Relaxed structures from a DFT study of Ti(NH3)F adsorbed on N/Ti-terminated TiN(100)

They can include metastable forms and reference structures, such as a clean host or a free molecule. Learned potentials proposed many of the starting structures, and made any amorphous part.

A slab (FH3N49Ti49), relaxed in rev-vdW-DF2 with the first 48 atoms held:
102
Lattice="10.7848 0 0 -4.148 9.9552 0 0 0 25" pbc="T T F"
N 0.01 0 6
Ti 2.084 0.415 6
N 4.158 0.83 6
Ti 6.232 1.244 6
N 8.306 1.659 6
Ti -0.405 2.074 6
N 1.669 2.489 6
Ti 3.743 2.904 6
N 5.817 3.318 6
Ti 7.891 3.733 6
N -0.82 4.148 6
Ti 1.254 4.563 6
N 3.328 4.978 6
Ti 5.402 5.392 6
N 7.476 5.807 6
Ti -1.234 6.222 6
N 0.84 6.637 6
Ti 2.914 7.052 6
N 4.988 7.466 6
Ti 7.062 7.881 6
N -1.649 8.296 6
Ti 0.425 8.711 6
N 2.499 9.126 6
Ti 4.573 9.54 6
Ti 0.01 0 8.115
N 2.084 0.415 8.115
Ti 4.158 0.83 8.115
N 6.232 1.244 8.115
Ti 8.306 1.659 8.115
N -0.405 2.074 8.115
Ti 1.669 2.489 8.115
N 3.743 2.904 8.115
Ti 5.817 3.318 8.115
N 7.891 3.733 8.115
Ti -0.82 4.148 8.115
N 1.254 4.563 8.115
Ti 3.328 4.978 8.115
N 5.402 5.392 8.115
Ti 7.476 5.807 8.115
N -1.234 6.222 8.115
Ti 0.84 6.637 8.115
N 2.914 7.052 8.115
Ti 4.988 7.466 8.115
N 7.062 7.881 8.115
Ti -1.649 8.296 8.115
N 0.425 8.711 8.115
Ti 2.499 9.126 8.115
N 4.573 9.54 8.115
N 0.01 0.004 10.239
Ti 2.082 0.417 10.21
N 4.16 0.831 10.241
Ti 6.245 1.264 10.226
Ti -0.424 2.087 10.229
N 1.669 2.489 10.241
Ti 3.754 2.909 10.218
N -0.819 4.147 10.247
Ti 1.248 4.563 10.218
N 3.327 4.979 10.24
Ti 5.409 5.377 10.221
N 7.474 5.804 10.237
Ti -1.235 6.207 10.234
N 0.84 6.638 10.243
Ti 2.911 7.048 10.211
N 4.985 7.469 10.237
Ti 7.063 7.88 10.213
N -1.649 8.297 10.24
Ti 0.422 8.711 10.21
N 2.497 9.127 10.239
Ti 4.571 9.56 10.22
N 8.308 1.658 10.25
N 5.82 3.32 10.259
Ti 7.895 3.728 10.329
Ti 0.024 0 12.227
Ti 4.157 0.818 12.231
Ti 1.685 2.476 12.231
Ti 3.323 4.992 12.233
Ti 7.445 5.887 12.236
Ti 0.845 6.655 12.236
Ti 4.968 7.476 12.224
Ti -1.639 8.31 12.23
Ti 2.484 9.122 12.227
Ti 8.317 1.576 12.317
Ti 5.743 3.314 12.302
Ti -0.731 4.156 12.302
N 2.087 0.415 12.383
N 6.218 1.232 12.368
N -0.379 2.063 12.358
N 3.739 2.905 12.395
N 7.895 3.748 12.393
N 1.268 4.568 12.394
N 5.385 5.413 12.376
N -1.231 6.244 12.413
N 2.909 7.056 12.383
N 7.058 7.891 12.395
N 0.424 8.714 12.387
N 4.574 9.523 12.371
Ti 8.037 3.698 14.274
F 8.298 1.843 14.505
H -1.92 6.12 14.849
N 8.194 5.58 15.424
H 7.321 6.122 15.471
H -2.208 5.514 16.376

A slab (FH3N49Ti49), relaxed in rev-vdW-DF2 with the first 48 atoms held:
102
Lattice="10.7848 0 0 -4.148 9.9552 0 0 0 25" pbc="T T F"
N 0.01 0 6
Ti 2.084 0.415 6
N 4.158 0.83 6
Ti 6.232 1.244 6
N 8.306 1.659 6
Ti -0.405 2.074 6
N 1.669 2.489 6
Ti 3.743 2.904 6
N 5.817 3.318 6
Ti 7.891 3.733 6
N -0.82 4.148 6
Ti 1.254 4.563 6
N 3.328 4.978 6
Ti 5.402 5.392 6
N 7.476 5.807 6
Ti -1.234 6.222 6
N 0.84 6.637 6
Ti 2.914 7.052 6
N 4.988 7.466 6
Ti 7.062 7.881 6
N -1.649 8.296 6
Ti 0.425 8.711 6
N 2.499 9.126 6
Ti 4.573 9.54 6
Ti 0.01 0 8.115
N 2.084 0.415 8.115
Ti 4.158 0.83 8.115
N 6.232 1.244 8.115
Ti 8.306 1.659 8.115
N -0.405 2.074 8.115
Ti 1.669 2.489 8.115
N 3.743 2.904 8.115
Ti 5.817 3.318 8.115
N 7.891 3.733 8.115
Ti -0.82 4.148 8.115
N 1.254 4.563 8.115
Ti 3.328 4.978 8.115
N 5.402 5.392 8.115
Ti 7.476 5.807 8.115
N -1.234 6.222 8.115
Ti 0.84 6.637 8.115
N 2.914 7.052 8.115
Ti 4.988 7.466 8.115
N 7.062 7.881 8.115
Ti -1.649 8.296 8.115
N 0.425 8.711 8.115
Ti 2.499 9.126 8.115
N 4.573 9.54 8.115
N 0.011 0.001 10.24
Ti 2.081 0.415 10.21
N 4.156 0.831 10.239
Ti 6.231 1.264 10.22
N 8.306 1.663 10.239
Ti -0.407 2.076 10.21
N 1.671 2.49 10.241
Ti 3.756 2.923 10.226
Ti 7.872 3.746 10.229
N -0.819 4.148 10.241
Ti 1.265 4.568 10.218
N 7.477 5.806 10.247
Ti -1.241 6.222 10.218
N 0.838 6.638 10.24
Ti 2.92 7.035 10.221
N 4.985 7.463 10.238
Ti 7.061 7.867 10.234
N -1.649 8.298 10.243
Ti 0.422 8.707 10.211
N 2.496 9.128 10.237
Ti 4.575 9.539 10.213
N 5.819 3.317 10.25
N 3.331 4.98 10.259
Ti 5.406 5.387 10.329
Ti 0.02 0.015 12.23
Ti 4.144 0.826 12.226
Ti 8.32 1.66 12.227
Ti 1.669 2.477 12.231
Ti -0.803 4.135 12.231
Ti 0.834 6.652 12.233
Ti 4.956 7.545 12.237
Ti -1.644 8.314 12.236
Ti 2.479 9.136 12.224
Ti 5.828 3.236 12.316
Ti 3.254 4.973 12.302
Ti 7.565 5.815 12.303
N 2.083 0.418 12.387
N 6.233 1.228 12.371
N -0.401 2.074 12.383
N 3.73 2.891 12.367
N 7.917 3.722 12.357
N 1.25 4.564 12.394
N 5.406 5.408 12.392
N -1.22 6.227 12.394
N 2.895 7.072 12.376
N 7.064 7.903 12.413
N 0.42 8.715 12.383
N 4.569 9.55 12.395
Ti 5.55 5.362 14.274
F 5.81 3.508 14.504
H 6.391 7.782 14.841
N 5.723 7.244 15.421
H 4.852 7.79 15.474
H 6.114 7.176 16.37

A slab (FH3N49Ti49), relaxed in rev-vdW-DF2 with the first 48 atoms held:
102
Lattice="10.7848 0 0 -4.148 9.9552 0 0 0 25" pbc="T T F"
N 0.01 0 6
Ti 2.084 0.415 6
N 4.158 0.83 6
Ti 6.232 1.244 6
N 8.306 1.659 6
Ti -0.405 2.074 6
N 1.669 2.489 6
Ti 3.743 2.904 6
N 5.817 3.318 6
Ti 7.891 3.733 6
N -0.82 4.148 6
Ti 1.254 4.563 6
N 3.328 4.978 6
Ti 5.402 5.392 6
N 7.476 5.807 6
Ti -1.234 6.222 6
N 0.84 6.637 6
Ti 2.914 7.052 6
N 4.988 7.466 6
Ti 7.062 7.881 6
N -1.649 8.296 6
Ti 0.425 8.711 6
N 2.499 9.126 6
Ti 4.573 9.54 6
Ti 0.01 0 8.115
N 2.084 0.415 8.115
Ti 4.158 0.83 8.115
N 6.232 1.244 8.115
Ti 8.306 1.659 8.115
N -0.405 2.074 8.115
Ti 1.669 2.489 8.115
N 3.743 2.904 8.115
Ti 5.817 3.318 8.115
N 7.891 3.733 8.115
Ti -0.82 4.148 8.115
N 1.254 4.563 8.115
Ti 3.328 4.978 8.115
N 5.402 5.392 8.115
Ti 7.476 5.807 8.115
N -1.234 6.222 8.115
Ti 0.84 6.637 8.115
N 2.914 7.052 8.115
Ti 4.988 7.466 8.115
N 7.062 7.881 8.115
Ti -1.649 8.296 8.115
N 0.425 8.711 8.115
Ti 2.499 9.126 8.115
N 4.573 9.54 8.115
N 0.009 0.001 10.239
Ti 2.09 0.416 10.211
N 4.157 0.83 10.244
Ti 6.23 1.234 10.218
N 8.305 1.659 10.24
Ti -0.406 2.076 10.209
N 1.668 2.485 10.239
Ti 3.741 2.908 10.22
N 5.815 3.321 10.243
Ti 7.887 3.736 10.21
N -0.823 4.146 10.236
Ti 1.263 4.564 10.22
Ti 5.383 5.408 10.231
N 7.472 5.806 10.239
Ti -1.234 6.221 10.213
N 0.842 6.638 10.237
Ti 7.044 7.874 10.22
N -1.65 8.297 10.241
Ti 0.448 8.711 10.235
N 2.499 9.125 10.248
Ti 4.558 9.523 10.225
N 3.328 4.979 10.258
Ti 2.919 7.057 10.33
N 4.99 7.467 10.25
Ti 0.008 0.015 12.226
Ti 4.143 0.834 12.238
Ti 8.318 1.674 12.229
Ti 1.652 2.478 12.232
Ti 5.829 3.318 12.233
Ti -0.827 4.131 12.226
Ti 7.483 5.794 12.229
Ti 0.761 6.606 12.235
Ti -1.664 8.306 12.227
Ti 3.329 4.899 12.303
Ti 5.069 7.481 12.317
Ti 2.495 9.212 12.303
N 2.08 0.415 12.384
N 6.23 1.258 12.395
N -0.408 2.073 12.385
N 3.739 2.895 12.395
N 7.889 3.732 12.383
N 1.234 4.543 12.377
N 5.413 5.378 12.367
N -1.243 6.216 12.396
N 2.898 7.052 12.393
N 7.08 7.886 12.372
N 0.403 8.713 12.409
N 4.585 9.566 12.358
Ti 2.956 7.178 14.275
F 4.809 7.454 14.505
H 0.534 8.008 14.886
H 0.527 6.433 15.426
N 1.071 7.307 15.425
H 1.137 7.638 16.396

A slab (FH3N49Ti49), relaxed in rev-vdW-DF2 with the first 48 atoms held:
102
Lattice="10.7848 0 0 -4.148 9.9552 0 0 0 25" pbc="T T F"
N 0.01 0 6
Ti 2.084 0.415 6
N 4.158 0.83 6
Ti 6.232 1.244 6
N 8.306 1.659 6
Ti -0.405 2.074 6
N 1.669 2.489 6
Ti 3.743 2.904 6
N 5.817 3.318 6
Ti 7.891 3.733 6
N -0.82 4.148 6
Ti 1.254 4.563 6
N 3.328 4.978 6
Ti 5.402 5.392 6
N 7.476 5.807 6
Ti -1.234 6.222 6
N 0.84 6.637 6
Ti 2.914 7.052 6
N 4.988 7.466 6
Ti 7.062 7.881 6
N -1.649 8.296 6
Ti 0.425 8.711 6
N 2.499 9.126 6
Ti 4.573 9.54 6
Ti 0.01 0 8.115
N 2.084 0.415 8.115
Ti 4.158 0.83 8.115
N 6.232 1.244 8.115
Ti 8.306 1.659 8.115
N -0.405 2.074 8.115
Ti 1.669 2.489 8.115
N 3.743 2.904 8.115
Ti 5.817 3.318 8.115
N 7.891 3.733 8.115
Ti -0.82 4.148 8.115
N 1.254 4.563 8.115
Ti 3.328 4.978 8.115
N 5.402 5.392 8.115
Ti 7.476 5.807 8.115
N -1.234 6.222 8.115
Ti 0.84 6.637 8.115
N 2.914 7.052 8.115
Ti 4.988 7.466 8.115
N 7.062 7.881 8.115
Ti -1.649 8.296 8.115
N 0.425 8.711 8.115
Ti 2.499 9.126 8.115
N 4.573 9.54 8.115
N 0.019 -0.001 10.238
Ti 2.102 0.402 10.224
Ti 6.23 1.247 10.208
N 8.31 1.667 10.234
Ti -0.4 2.071 10.206
N 1.673 2.481 10.238
Ti 3.743 2.906 10.223
N 5.812 3.327 10.239
Ti 7.883 3.738 10.206
N -0.825 4.141 10.234
Ti 1.256 4.564 10.209
Ti 5.382 5.405 10.23
N 7.467 5.808 10.239
Ti -1.237 6.223 10.208
N 0.835 6.63 10.221
Ti 7.059 7.88 10.223
N 2.504 9.133 10.22
Ti 4.572 9.539 10.209
N 4.164 0.824 10.256
N 3.321 4.983 10.259
Ti 2.886 7.07 10.311
N 4.98 7.471 10.259
N -1.642 8.292 10.256
Ti 0.457 8.689 10.299
Ti 0.018 0.011 12.23
Ti 8.332 1.698 12.224
Ti 1.662 2.478 12.23
Ti 5.821 3.331 12.232
Ti -0.846 4.11 12.224
Ti 7.466 5.798 12.232
Ti 4.156 0.85 12.25
Ti 3.327 4.943 12.262
Ti 0.729 6.497 12.255
Ti 5.021 7.48 12.261
Ti -1.668 8.288 12.252
Ti 2.588 9.281 12.255
N 2.103 0.402 12.402
N 6.244 1.29 12.385
N -0.398 2.07 12.382
N 3.741 2.902 12.389
N 7.882 3.739 12.381
N 1.236 4.519 12.367
N 5.381 5.407 12.396
N -1.273 6.192 12.381
N 7.062 7.883 12.389
N 4.608 9.574 12.366
N 2.857 7.089 12.469
N 0.484 8.671 12.51
Ti 1.862 7.756 14.17
F 2.891 7.058 15.523
H -0.454 8.624 15.492
H 0.677 9.833 15.512
N 0.543 8.821 15.628
H 0.792 8.577 16.591

A slab (FH3N49Ti49), relaxed in rev-vdW-DF2 with the first 48 atoms held:
102
Lattice="10.7848 0 0 -4.148 9.9552 0 0 0 25" pbc="T T F"
N 0.01 0 6
Ti 2.084 0.415 6
N 4.158 0.83 6
Ti 6.232 1.244 6
N 8.306 1.659 6
Ti -0.405 2.074 6
N 1.669 2.489 6
Ti 3.743 2.904 6
N 5.817 3.318 6
Ti 7.891 3.733 6
N -0.82 4.148 6
Ti 1.254 4.563 6
N 3.328 4.978 6
Ti 5.402 5.392 6
N 7.476 5.807 6
Ti -1.234 6.222 6
N 0.84 6.637 6
Ti 2.914 7.052 6
N 4.988 7.466 6
Ti 7.062 7.881 6
N -1.649 8.296 6
Ti 0.425 8.711 6
N 2.499 9.126 6
Ti 4.573 9.54 6
Ti 0.01 0 8.115
N 2.084 0.415 8.115
Ti 4.158 0.83 8.115
N 6.232 1.244 8.115
Ti 8.306 1.659 8.115
N -0.405 2.074 8.115
Ti 1.669 2.489 8.115
N 3.743 2.904 8.115
Ti 5.817 3.318 8.115
N 7.891 3.733 8.115
Ti -0.82 4.148 8.115
N 1.254 4.563 8.115
Ti 3.328 4.978 8.115
N 5.402 5.392 8.115
Ti 7.476 5.807 8.115
N -1.234 6.222 8.115
Ti 0.84 6.637 8.115
N 2.914 7.052 8.115
Ti 4.988 7.466 8.115
N 7.062 7.881 8.115
Ti -1.649 8.296 8.115
N 0.425 8.711 8.115
Ti 2.499 9.126 8.115
N 4.573 9.54 8.115
Ti 2.091 0.425 10.221
Ti 6.231 1.245 10.205
N 8.317 1.651 10.235
Ti -0.392 2.073 10.214
N 5.825 3.313 10.222
Ti 7.888 3.736 10.207
N -0.821 4.147 10.235
Ti 1.254 4.562 10.205
N 3.32 4.983 10.22
Ti -1.251 6.221 10.217
N 0.828 6.644 10.235
Ti 2.917 7.05 10.207
Ti 7.052 7.867 10.225
N -1.654 8.299 10.242
Ti 0.419 8.722 10.214
N 2.499 9.125 10.235
Ti 4.579 9.525 10.216
N -4.133 9.952 10.241
N 4.161 0.841 10.256
N 1.679 2.496 10.255
Ti 3.762 2.933 10.299
Ti 5.386 5.367 10.31
N 7.467 5.799 10.259
N 4.984 7.455 10.259
Ti 8.355 1.625 12.227
Ti -0.821 4.144 12.225
Ti 0.789 6.669 12.227
Ti -1.663 8.306 12.235
Ti 2.496 9.123 12.225
Ti -4.123 9.946 12.235
Ti 4.162 0.812 12.252
Ti 1.654 2.483 12.25
Ti 5.956 3.208 12.254
Ti 3.173 5.067 12.252
Ti 7.506 5.811 12.262
Ti 4.981 7.497 12.262
N 2.093 0.428 12.406
N 6.263 1.211 12.381
N -0.388 2.07 12.385
N 7.93 3.711 12.368
N 1.213 4.578 12.386
N -1.251 6.224 12.385
N 2.879 7.08 12.367
N 7.053 7.868 12.399
N 0.415 8.725 12.384
N 4.581 9.526 12.384
N 3.783 2.963 12.51
N 5.364 5.335 12.469
Ti 4.697 4.344 14.171
H 3.653 2.048 15.429
F 5.383 5.374 15.527
N 3.591 3.052 15.625
H 2.6 3.318 15.573
H 3.911 3.217 16.584
